Relaxed structures: YOBr on GaS

In the stack, the two sheets are strained by up to about 3% to share a cell.

The stack (Br30Ga40O30S40Y30), relaxed in r2SCAN+rVV10:
170
Lattice="12.2294 0 0 6.1147 17.9925 0 0 0 27.6741" pbc="T T F"
S 2.044 -0.001 6.994
S 8.16 0.002 6.995
S 5.099 1.796 6.998
S 11.214 1.799 7
S 2.043 3.6 6.997
S 8.16 3.599 6.997
S 5.102 5.399 6.995
S 11.218 5.4 6.996
S 8.159 7.194 7
S 14.273 7.196 7.002
S 5.101 8.998 6.993
S 11.219 8.996 6.995
S 8.156 10.795 6.997
S 14.272 10.794 7
S 5.101 12.595 6.998
S 11.217 12.596 6.997
S 8.159 14.395 6.994
S 14.276 14.396 6.996
S 11.216 16.191 6.998
S 17.33 16.19 7.001
Ga 12.225 -0.001 8.077
Ga 3.047 1.8 8.079
Ga 9.163 1.801 8.083
Ga 6.107 3.597 8.074
Ga 12.222 3.599 8.08
Ga 3.056 5.397 8.08
Ga 9.172 5.396 8.08
Ga 6.105 7.199 8.077
Ga 12.221 7.198 8.083
Ga 9.169 8.996 8.074
Ga 15.284 8.995 8.08
Ga 6.106 10.796 8.082
Ga 12.22 10.797 8.081
Ga 9.164 12.595 8.076
Ga 15.279 12.594 8.079
Ga 6.114 14.392 8.08
Ga 12.229 14.394 8.079
Ga 9.164 16.193 8.08
Ga 15.278 16.196 8.082
Ga 12.227 17.99 8.077
Ga 3.044 1.799 10.511
Ga 9.163 1.802 10.524
Ga 6.108 3.596 10.506
Ga 12.224 3.6 10.523
Ga 3.055 5.396 10.516
Ga 9.173 5.394 10.516
Ga 6.104 7.202 10.509
Ga 12.22 7.2 10.525
Ga 9.171 8.999 10.505
Ga 15.284 8.993 10.522
Ga 6.107 10.795 10.52
Ga 12.219 10.799 10.518
Ga 9.167 12.597 10.513
Ga 15.279 12.594 10.52
Ga 6.113 14.388 10.517
Ga 12.231 14.396 10.515
Ga 9.164 16.192 10.516
Ga 15.277 16.198 10.52
Ga 12.227 17.989 10.516
Ga 18.338 17.99 10.515
S 8.159 0.005 11.61
S 5.094 1.797 11.582
S 11.219 1.799 11.607
S 2.05 3.595 11.599
S 8.151 3.603 11.599
S 5.109 5.396 11.581
S 11.215 5.4 11.614
S 8.159 7.202 11.574
S 14.275 7.192 11.608
S 5.105 8.994 11.606
S 11.211 9.003 11.599
S 8.166 10.797 11.592
S 14.27 10.793 11.603
S 5.099 12.59 11.603
S 11.219 12.603 11.594
S 8.158 14.392 11.601
S 14.276 14.399 11.603
S 11.215 16.193 11.6
S 17.332 16.187 11.595
S 8.158 17.987 11.589
Br 2.147 0.785 15.113
Br 5.826 1.973 15.115
Br 9.489 3.165 15.1
Br 13.145 4.372 15.101
Br 4.58 5.571 15.119
Br 8.261 6.758 15.12
Br 11.934 7.96 15.101
Br 3.364 9.166 15.094
Br 7.025 10.361 15.102
Br 10.697 11.554 15.103
Br 14.374 12.761 15.096
Br 5.819 13.973 15.096
Br 9.486 15.167 15.097
Br 13.151 16.359 15.093
Br 16.816 17.569 15.097
Y 8.26 0.77 16.754
Y 11.927 1.971 16.754
Y 3.366 3.17 16.757
Y 7.037 4.368 16.758
Y 10.706 5.567 16.755
Y 14.373 6.768 16.754
Y 5.812 7.968 16.757
Y 9.483 9.166 16.757
Y 13.152 10.365 16.754
Y 4.589 11.564 16.754
Y 8.259 12.764 16.755
Y 11.928 13.965 16.755
Y 15.597 15.164 16.754
Y 7.036 16.363 16.755
Y 10.706 17.562 16.756
O 0.31 0.17 17.891
O 6.426 0.169 17.876
O 3.98 1.369 17.892
O 10.094 1.369 17.876
O 1.533 2.571 17.877
O 7.649 2.569 17.893
O 5.202 3.769 17.878
O 11.317 3.768 17.893
O 2.754 4.968 17.892
O 8.871 4.966 17.877
O 6.424 6.168 17.893
O 12.539 6.169 17.877
O 3.978 7.368 17.877
O 10.094 7.367 17.893
O 7.647 8.568 17.876
O 13.763 8.567 17.892
O 5.2 9.766 17.893
O 11.317 9.766 17.876
O 8.87 10.966 17.894
O 14.985 10.965 17.876
O 6.424 12.165 17.875
O 12.539 12.165 17.891
O 10.093 13.364 17.874
O 16.208 13.364 17.891
O 7.648 14.564 17.892
O 13.762 14.564 17.875
O 11.317 15.763 17.892
O 17.432 15.763 17.875
O 8.871 16.962 17.875
O 14.986 16.962 17.89
Y 2.144 0.771 19.012
Y 5.814 1.969 19.013
Y 9.483 3.169 19.014
Y 13.15 4.369 19.014
Y 4.589 5.568 19.013
Y 8.259 6.767 19.012
Y 11.928 7.966 19.013
Y 3.367 9.166 19.014
Y 7.035 10.366 19.014
Y 10.705 11.565 19.013
Y 14.374 12.764 19.013
Y 5.813 13.964 19.013
Y 9.482 15.164 19.013
Y 13.152 16.364 19.013
Y 16.82 17.563 19.013
Br 8.259 0.77 20.669
Br 11.928 1.969 20.669
Br 3.366 3.168 20.669
Br 7.037 4.369 20.669
Br 10.705 5.568 20.669
Br 14.375 6.766 20.669
Br 5.815 7.968 20.669
Br 9.483 9.166 20.67
Br 13.151 10.365 20.669
Br 4.589 11.566 20.669
Br 8.259 12.764 20.67
Br 11.929 13.965 20.669
Br 15.596 15.164 20.669
Br 7.035 16.362 20.668
Br 10.703 17.563 20.668
